Relaxed structures from a DFT study of randomly placed Si atoms on W sites in W (Im-3m); 12.0 per 100 lattice sites

They can include metastable forms, forms that only their symmetry keeps from distorting, and reference structures, such as a clean host or a free molecule. Many lattices were held, and may come from another functional. Learned potentials proposed many of the starting structures, and made any amorphous part.

A periodic cell (24 Si and 176 W atoms), relaxed in PBEsol with the lattice free:
200
Lattice="-3.1154 -6.2347 -12.5111 3.1206 -12.4629 6.251 -14.0123 -1.5514 4.6861" pbc="T T T"
W -4.664 -7.787 -10.987
W -6.235 -9.358 -9.38
W -3.119 -9.368 -9.391
W -6.238 -6.227 -9.395
W -3.127 -6.231 -9.372
Si -1.529 -14.098 -7.857
Si -1.608 -7.846 -7.875
W -7.783 -10.915 -7.813
W -4.656 -10.945 -7.815
W -1.544 -10.942 -7.828
W -14.038 -7.782 -7.824
W -10.922 -7.796 -7.825
W -7.78 -7.787 -7.83
W -4.644 -7.807 -7.842
W -4.667 -4.675 -7.834
W -6.275 -15.595 -6.265
W -3.112 -15.572 -6.27
W -9.392 -12.478 -6.283
W -6.249 -12.463 -6.263
W -3.093 -12.476 -6.265
W -12.442 -9.381 -6.261
Si -9.362 -9.369 -6.28
W -6.244 -9.35 -6.256
W -3.107 -9.35 -6.264
W -15.563 -9.33 -6.256
W -9.366 -6.252 -6.258
W -12.508 -6.248 -6.274
W -6.231 -6.232 -6.263
Si -12.485 -12.479 -6.187
W -3.088 -6.215 -6.241
W -1.528 -14.005 -4.758
W -7.813 -17.125 -4.718
W -4.645 -17.13 -4.712
W -1.509 -17.128 -4.701
W -14.005 -14.047 -4.672
W -10.894 -14.033 -4.683
W -7.791 -14.033 -4.7
W -4.663 -14.018 -4.738
W -14.028 -10.905 -4.691
W -10.9 -10.903 -4.69
W -7.786 -10.908 -4.693
W -4.651 -10.91 -4.704
W -1.52 -10.905 -4.712
W -14.027 -7.796 -4.677
W -10.916 -7.795 -4.696
W -7.782 -7.796 -4.689
W -4.644 -7.794 -4.715
W -1.481 -7.785 -4.716
W -7.784 -4.677 -4.7
W -4.669 -4.666 -4.708
W -1.53 -4.672 -4.717
W -9.381 -18.67 -3.163
W -6.255 -18.708 -3.158
W -12.439 -12.461 -3.159
W -9.351 -9.347 -3.156
W -15.574 -6.242 -3.165
Si -3.087 -6.244 -3.192
W -12.446 -15.603 -3.141
Si -9.361 -15.581 -3.094
W -6.259 -15.582 -3.132
W -3.109 -15.565 -3.135
W -0.008 -15.51 -3.13
W -9.335 -12.487 -3.139
W -6.214 -12.463 -3.139
W -3.059 -12.446 -3.123
Si 0.024 -12.446 -3.134
W -12.483 -9.334 -3.115
W -6.212 -9.336 -3.121
W -3.082 -9.321 -3.134
W -12.462 -6.217 -3.127
W -9.324 -6.218 -3.118
W -6.189 -6.215 -3.122
W -3.119 -3.152 -3.123
W -6.247 -3.093 -3.122
W -13.986 -20.227 -1.575
W -10.922 -17.153 -1.562
W -13.983 -17.13 -1.585
W -7.792 -17.142 -1.573
W -4.67 -17.13 -1.578
Si -13.937 -13.954 -1.586
W -10.937 -14.02 -1.567
W -7.787 -14.01 -1.562
W -4.663 -14.013 -1.589
W -1.549 -14.009 -1.57
W -14.014 -10.896 -1.581
W -10.894 -10.911 -1.567
W -7.775 -10.899 -1.561
W -4.652 -10.904 -1.575
W -1.516 -10.9 -1.577
W -10.916 -7.794 -1.568
W -7.785 -7.783 -1.559
W -4.633 -7.778 -1.569
W -1.515 -7.772 -1.562
Si -14.004 -7.724 -1.603
W -14.024 -4.66 -1.568
W -10.911 -4.682 -1.564
W -7.786 -4.686 -1.564
W -4.654 -4.678 -1.571
W -1.543 -4.673 -1.554
Si -1.548 -1.556 -1.549
Si -12.463 -18.674 0.019
W -12.466 -15.558 -0.025
W -9.346 -15.579 -0.025
W -6.218 -15.583 0.012
W -3.097 -15.567 -0.002
W 0.006 -15.541 0
W -9.347 -12.458 0.006
W -6.216 -12.458 0.009
W -12.451 -12.421 -0.01
W -3.077 -12.446 0.026
Si -12.423 -9.4 -0.016
W 0.012 -9.37 -0.003
W -9.353 -9.35 -0.01
W -6.22 -9.335 0.015
W -3.093 -9.323 -0.007
W -12.463 -6.242 0.003
W -6.192 -6.231 0.018
W -0.033 -6.243 -0.013
W -9.341 -3.093 -0.022
W -6.234 -3.119 -0.001
W -3.119 -3.148 0.004
W -0.003 -3.142 0.006
Si 0.014 -12.449 0.053
W -9.333 -6.231 0.051
Si -3.091 -6.233 0.055
W -4.675 -14.012 1.546
W -10.974 -7.836 1.547
W -10.914 -17.115 1.568
W -7.797 -17.144 1.556
W -10.954 -14.016 1.561
W -7.808 -14.005 1.563
W -1.536 -14.013 1.576
W 1.572 -14.019 1.594
W -13.988 -10.896 1.576
W -10.901 -10.903 1.584
W -7.783 -10.897 1.575
W -4.67 -10.894 1.554
W -1.54 -10.885 1.573
W -14.029 -7.803 1.562
W -7.776 -7.792 1.568
W -4.657 -7.792 1.574
W -1.526 -7.793 1.587
W -14.021 -4.683 1.564
W -10.924 -4.665 1.552
W -7.79 -4.681 1.566
W -4.666 -4.655 1.561
W -1.523 -4.678 1.582
W -7.79 -1.561 1.575
W -4.673 -1.552 1.556
Si -9.428 -6.253 3.049
W -12.451 -15.565 3.14
W -9.317 -15.565 3.108
Si -6.237 -15.581 3.117
W -0.003 -12.472 3.114
W -12.452 -12.432 3.131
W -9.324 -12.441 3.145
Si -3.111 -12.444 3.129
W -3.124 -9.371 3.121
W -9.373 -9.316 3.13
W 0.009 -9.342 3.135
W 0.008 -6.268 3.122
W -12.427 -6.238 3.138
Si -6.183 -6.225 3.11
W -3.13 -6.241 3.105
W -12.491 -3.101 3.134
W -9.365 -3.133 3.12
W -6.197 -12.465 3.152
Si -12.5 -9.306 3.168
W -6.243 -9.318 3.171
W -6.242 -3.157 3.152
W -7.846 -7.71 4.641
W -10.92 -14.003 4.679
W -7.802 -14.016 4.679
W -4.653 -14.031 4.683
W -1.518 -14.008 4.691
Si -10.827 -10.947 4.739
W -7.79 -10.891 4.698
W -4.692 -10.898 4.688
W -1.53 -10.871 4.682
W 1.599 -10.9 4.699
W -10.9 -7.8 4.7
W -4.649 -7.774 4.688
Si -1.601 -7.8 4.692
W -10.89 -4.688 4.693
W -7.837 -4.737 4.654
W -9.334 -15.566 6.247
Si -6.222 -12.511 6.248
W -3.149 -12.458 6.227
W -0.012 -12.47 6.238
W -12.415 -9.349 6.242
W -9.287 -9.332 6.246
Si -6.245 -9.264 6.179
W -12.418 -12.442 6.263
W -9.288 -12.445 6.286
W -12.423 -6.23 6.256
W -10.904 -14.01 7.802
W -7.778 -14.033 7.818
W -10.891 -10.897 7.785
W -7.732 -10.85 7.77
Si -9.309 -12.442 9.318

A periodic cell (24 Si and 176 W atoms), relaxed in PBEsol with the lattice free:
200
Lattice="0.0013 -6.228 -12.4925 -12.4773 -6.2343 3.1276 -6.2464 12.4826 -6.2588" pbc="T T T"
Si -7.807 4.702 -17.165
W -15.597 0.05 -15.627
W -12.487 0.011 -15.602
W -3.131 0.026 -15.609
W -12.5 3.127 -15.64
W -9.365 3.121 -15.594
W -6.214 3.127 -15.605
W -6.243 6.25 -15.605
W -10.92 -1.574 -14.064
W -7.809 -1.568 -14.051
W -17.194 -1.533 -14.056
W -14.052 -1.535 -14.057
W -17.173 1.579 -14.054
W -14.039 1.577 -14.054
W -10.921 1.567 -14.069
W -7.8 1.561 -14.055
W -10.927 4.711 -14.058
W -7.803 4.691 -14.085
W -4.681 -1.552 -14.042
W -4.679 1.575 -14.044
W -12.468 -6.219 -12.481
W -0.004 -6.212 -12.491
W -6.246 -3.157 -12.521
Si -15.618 -3.092 -12.473
W -12.519 -3.108 -12.479
W -9.37 -3.131 -12.458
W -3.12 -3.128 -12.494
W -15.603 -0.001 -12.491
W -12.483 0.01 -12.486
W -9.353 0.014 -12.495
W -6.243 -0.002 -12.493
W -3.128 -0.015 -12.489
W -15.599 3.141 -12.522
W -12.467 3.134 -12.51
Si -9.358 3.126 -12.503
W -6.261 3.147 -12.491
W -9.334 6.211 -12.492
Si -6.228 6.251 -12.504
W -7.821 7.825 -10.963
W -14.042 -7.788 -10.9
W -10.911 -7.805 -10.914
W -7.796 -7.818 -10.921
W -4.665 -7.803 -10.92
W -14.044 -4.666 -10.884
W -10.927 -4.679 -10.93
W -7.803 -4.671 -10.928
W -4.681 -4.689 -10.926
W -1.57 -4.677 -10.924
W -10.924 -1.563 -10.939
W -7.791 -1.585 -10.905
W -4.701 -1.575 -10.916
W -1.582 -1.564 -10.887
W -17.158 -1.529 -10.918
W -14.039 -1.547 -10.89
W -17.179 1.601 -10.934
W -14.05 1.587 -10.934
W -10.93 1.565 -10.925
W -7.782 1.555 -10.935
W -4.636 1.555 -10.933
W -14.058 4.719 -10.915
W -10.93 4.695 -10.916
W -7.785 4.682 -10.939
W -4.645 4.682 -10.934
Si -6.253 -3.138 -9.46
W -12.451 -9.34 -9.359
W -3.114 -6.253 -9.373
W -12.476 -6.242 -9.368
W -9.363 -6.236 -9.368
W -6.252 -6.234 -9.394
W -15.599 -3.11 -9.367
W -12.461 -3.108 -9.361
Si -9.373 -3.103 -9.372
W -3.192 -3.133 -9.354
W -15.63 0.027 -9.374
W -12.481 0.025 -9.38
W -9.354 -0.02 -9.373
W -6.234 0.007 -9.379
W -9.351 3.114 -9.406
W -6.249 3.13 -9.365
W -15.606 3.155 -9.39
W -12.476 3.154 -9.392
W -12.494 6.255 -9.366
W -9.357 6.255 -9.391
W -6.244 6.253 -9.408
W -6.276 9.378 -9.396
Si -9.343 -9.343 -9.323
W -3.14 -0.032 -9.337
Si -10.901 4.64 -7.918
W -10.932 -7.773 -7.792
W -7.793 -7.766 -7.783
Si -4.595 -4.795 -7.768
Si -14.059 -4.727 -7.79
W -10.928 -4.652 -7.802
W -7.795 -4.643 -7.846
W -1.591 -4.642 -7.808
Si -1.533 -1.552 -7.811
Si -14.043 -1.491 -7.814
W -10.947 -1.534 -7.811
W -7.735 -1.526 -7.806
Si -4.671 -1.497 -7.801
W -17.158 1.593 -7.814
W -14.032 1.625 -7.816
W -10.922 1.606 -7.808
W -7.804 1.594 -7.804
W -4.671 1.574 -7.824
W -17.144 4.725 -7.823
Si -14.089 4.704 -7.819
W -7.84 4.712 -7.814
W -4.685 4.692 -7.823
W -10.889 7.733 -7.799
W -7.787 7.827 -7.816
W -6.226 -6.217 -6.262
W -15.597 -3.103 -6.258
W -12.483 -3.098 -6.265
W -9.318 -3.078 -6.263
W -6.203 -3.121 -6.331
W -3.157 -3.103 -6.294
W -0.005 -3.12 -6.251
W -12.459 0.028 -6.259
W -9.311 0.002 -6.256
Si -6.255 0.158 -6.288
W -12.451 3.175 -6.262
W -9.375 3.159 -6.256
W -12.486 6.242 -6.26
W -6.26 6.248 -6.261
W -15.598 6.306 -6.262
W -6.245 9.381 -6.254
W -12.487 -9.351 -6.241
W -12.465 -6.22 -6.241
W -9.338 -6.198 -6.242
W -15.597 0.033 -6.249
W -3.134 0.015 -6.241
W -6.24 3.129 -6.23
W -3.119 3.131 -6.249
W -15.624 3.159 -6.241
Si -9.247 6.339 -6.235
W -9.385 9.355 -6.245
W -4.74 -1.551 -4.753
Si -7.695 -1.529 -4.816
W -10.935 -7.769 -4.677
W -14.03 -4.682 -4.717
W -4.685 -4.673 -4.705
W -10.907 -4.649 -4.701
W -7.761 -4.614 -4.664
W -14.04 -1.55 -4.729
W -10.927 -1.535 -4.721
W -1.575 -1.548 -4.719
W -17.152 1.589 -4.693
W -14.031 1.586 -4.705
W -10.919 1.576 -4.685
W -7.823 1.555 -4.686
W -4.704 1.561 -4.699
W -17.154 4.698 -4.698
W -14.014 4.691 -4.724
W -7.843 4.707 -4.695
W -4.681 4.683 -4.692
W -14.027 7.792 -4.693
W -10.908 7.751 -4.721
W -4.688 7.813 -4.693
W -7.798 7.851 -4.68
Si -10.98 4.644 -4.587
Si -9.385 -3.125 -3.2
W -12.478 -6.206 -3.113
W -9.348 -6.169 -3.12
W -12.448 -3.083 -3.121
W -3.167 -3.111 -3.137
W -9.35 -0.105 -3.146
W -15.617 0.018 -3.123
W -12.5 0.019 -3.131
W -6.26 -0.048 -3.129
W -3.142 -0.009 -3.134
W -15.599 3.144 -3.109
W -12.481 3.114 -3.107
W -9.341 3.097 -3.107
Si -6.273 3.11 -3.121
W -3.157 3.116 -3.127
W -9.37 6.231 -3.13
W -6.249 6.213 -3.121
Si -6.11 -3.213 -3.037
W -14.043 -4.662 -1.575
W -10.899 -4.611 -1.56
W -7.807 -4.639 -1.566
W -7.838 -1.626 -1.6
W -4.693 -1.573 -1.557
W -14.025 -1.55 -1.567
Si -11.025 -1.475 -1.561
W -1.562 -1.547 -1.568
W -10.902 1.517 -1.567
W -7.828 1.507 -1.576
W -4.685 1.536 -1.562
W -1.571 1.562 -1.569
W -14.042 1.563 -1.548
W -12.476 -6.218 -0.004
W -12.483 -3.096 0.006
W -6.257 -3.107 -0.015
W -9.352 -0.065 -0.006
Si -6.271 -0.019 0.01
W -3.153 -0.017 -0.006
Si -9.304 -3.19 0.072
W -10.916 -4.671 1.569

A periodic cell (24 Si and 176 W atoms), relaxed in PBEsol with the lattice free:
200
Lattice="0.0073 12.4835 6.2527 0.0172 6.2303 -12.4826 -15.6032 -0.0159 0.0135" pbc="T T T"
W -10.921 7.73 -10.906
Si -7.829 7.711 -10.936
Si -14.075 7.827 -10.882
W -4.755 7.838 -10.909
W -1.57 7.799 -10.917
W -12.488 6.21 -9.388
W -9.359 6.234 -9.375
W -6.252 6.248 -9.359
W -3.116 6.246 -9.358
W 0.003 6.246 -9.383
W -9.339 9.327 -9.366
W -3.159 9.377 -9.358
W -0.003 9.371 -9.364
W -12.468 9.336 -9.348
W -12.441 12.448 -9.347
W -6.216 12.445 -9.339
Si -6.155 9.425 -9.245
W -14.017 4.668 -7.814
W -10.917 4.669 -7.812
W -7.793 4.66 -7.792
W -4.674 4.698 -7.802
W -1.548 4.695 -7.805
W -14.01 7.78 -7.821
Si -10.917 7.771 -7.802
W -7.831 7.782 -7.808
W -4.678 7.818 -7.785
W -1.542 7.819 -7.794
W -14.039 10.896 -7.794
W -10.904 10.876 -7.826
W -7.772 10.908 -7.807
W -1.569 10.942 -7.795
W -14.009 13.994 -7.763
W -10.86 13.986 -7.781
W -4.637 14.036 -7.768
Si -1.524 13.996 -7.789
Si -7.711 14.058 -7.759
Si -4.577 10.999 -7.715
W 0.011 6.229 -6.254
W -6.224 9.352 -6.261
Si -12.468 12.4 -6.327
W -9.339 12.455 -6.283
Si -12.43 18.615 -6.253
Si -15.592 3.124 -6.233
W -12.504 3.103 -6.234
W -9.367 3.108 -6.227
W -6.216 3.133 -6.231
W -12.484 6.23 -6.239
W -9.344 6.231 -6.229
W -6.225 6.241 -6.231
W -3.093 6.245 -6.212
W -15.578 9.347 -6.234
W -12.468 9.369 -6.239
W -9.349 9.352 -6.239
W -3.096 9.362 -6.219
W -6.223 12.469 -6.234
W -3.091 12.504 -6.205
W 0.01 12.479 -6.246
W -12.469 15.505 -6.21
W -9.314 15.581 -6.234
W -6.172 15.601 -6.215
Si -3.118 15.608 -6.184
W 0.011 15.566 -6.223
W -15.568 18.684 -6.212
W -9.355 18.686 -6.224
W -3.123 18.706 -6.224
W -14.033 4.671 -4.674
W -10.914 4.66 -4.675
W -7.797 4.68 -4.682
W -4.662 4.663 -4.674
W -1.551 4.693 -4.677
W -14.059 7.8 -4.681
W -10.918 7.797 -4.701
W -7.776 7.801 -4.677
Si -1.493 7.86 -4.731
W -7.782 10.913 -4.67
W -4.669 10.902 -4.691
W -1.552 10.891 -4.667
W -14.033 10.952 -4.678
W -10.915 10.952 -4.707
W -7.797 14.037 -4.695
W -1.537 14.024 -4.666
Si -10.776 14.067 -4.659
W -14.008 17.103 -4.659
W -10.912 17.079 -4.681
W -1.555 17.148 -4.685
W -7.8 17.151 -4.658
W -4.681 17.169 -4.666
W -4.642 7.775 -4.646
Si -14.137 14.05 -4.599
W -4.658 14.037 -4.647
W -12.483 3.096 -3.108
W -9.362 3.098 -3.101
W -6.238 3.096 -3.114
W -3.115 3.118 -3.126
W 0.004 3.091 -3.137
W -12.489 6.22 -3.106
W -9.352 6.222 -3.096
W -6.213 6.23 -3.109
Si -3.085 6.177 -3.137
W -0.027 6.237 -3.122
W -12.471 9.346 -3.112
W -9.36 9.347 -3.118
W -6.238 9.35 -3.102
W -3.122 9.308 -3.076
W -15.588 9.351 -3.095
W -12.474 12.492 -3.144
W -9.334 12.471 -3.123
W -6.207 12.477 -3.1
W -3.112 12.472 -3.088
W -0.009 12.48 -3.084
W -12.446 15.52 -3.132
W -9.337 15.593 -3.095
W -6.219 15.601 -3.1
W -3.105 15.608 -3.109
W 0.006 15.615 -3.082
W -7.794 1.516 -1.566
W -4.695 1.543 -1.582
W -7.786 4.665 -1.565
W -4.661 4.688 -1.57
W -1.567 4.656 -1.555
W -10.909 7.797 -1.559
W -1.607 7.79 -1.563
W -14.026 10.911 -1.558
W -10.918 10.946 -1.558
W -14.003 14.025 -1.56
W -7.816 14.023 -1.56
W -14.055 1.531 -1.509
W -10.917 1.526 -1.548
W -1.582 1.536 -1.547
W -14.047 4.669 -1.541
W -10.919 4.653 -1.542
W -14.045 7.789 -1.55
W -7.773 7.792 -1.536
Si -4.721 7.808 -1.527
W -7.788 10.912 -1.55
W -4.666 10.906 -1.539
W -1.557 10.913 -1.539
Si -10.902 14.03 -1.505
W -4.679 14.042 -1.519
W -1.541 14.032 -1.539
Si -6.195 3.179 -0.093
W -6.268 0.028 -0.013
W -12.479 3.077 0.004
W -9.308 3.066 0.012
W -3.162 3.123 0.008
W -0.042 3.127 -0.006
W -12.477 6.22 0.027
W -6.222 6.232 0.011
W -3.136 6.259 -0.016
W -0.013 6.257 -0.001
W -12.473 9.339 0.015
W -9.336 9.343 0.024
W -6.204 9.342 0.037
W -0.004 9.378 0.032
W -12.479 12.463 0.034
W -9.341 12.458 0.025
W -6.214 12.476 0.044
W -3.101 12.456 0.031
W 0.007 12.502 0.023
W -3.072 15.595 0.001
W -9.34 6.199 0.052
Si -3.098 9.424 0.094
Si -4.615 14.088 1.526
W -14.059 4.636 1.57
W -10.924 4.626 1.563
W -7.763 4.584 1.558
W -4.689 4.7 1.568
W -1.577 4.696 1.574
W -14.028 7.776 1.569
W -10.887 7.766 1.585
W -7.765 7.77 1.614
W -4.647 7.826 1.587
W -1.566 7.82 1.584
W -14.015 10.906 1.582
W -10.9 10.894 1.579
W -7.784 10.908 1.595
W -1.554 10.919 1.593
W -4.678 10.953 1.644
W -14.038 14.026 1.581
W -10.909 14.019 1.556
W -7.775 14.036 1.569
W -1.575 14.035 1.59
Si -9.364 6.145 3.076
W -15.595 6.267 3.132
W -3.115 6.257 3.131
W -12.482 9.328 3.137
W -9.335 9.325 3.144
Si -15.542 9.376 3.108
W -9.342 12.46 3.144
Si -6.267 12.488 3.08
W 0.005 12.454 3.144
W -6.198 9.355 3.159
W -3.07 9.351 3.217
W -12.468 12.454 3.172
W -3.153 12.481 3.157
W -14.034 10.866 4.707
W -10.903 10.872 4.705
W -7.745 10.904 4.695
W -1.557 10.874 4.717
Si -4.72 10.952 4.699
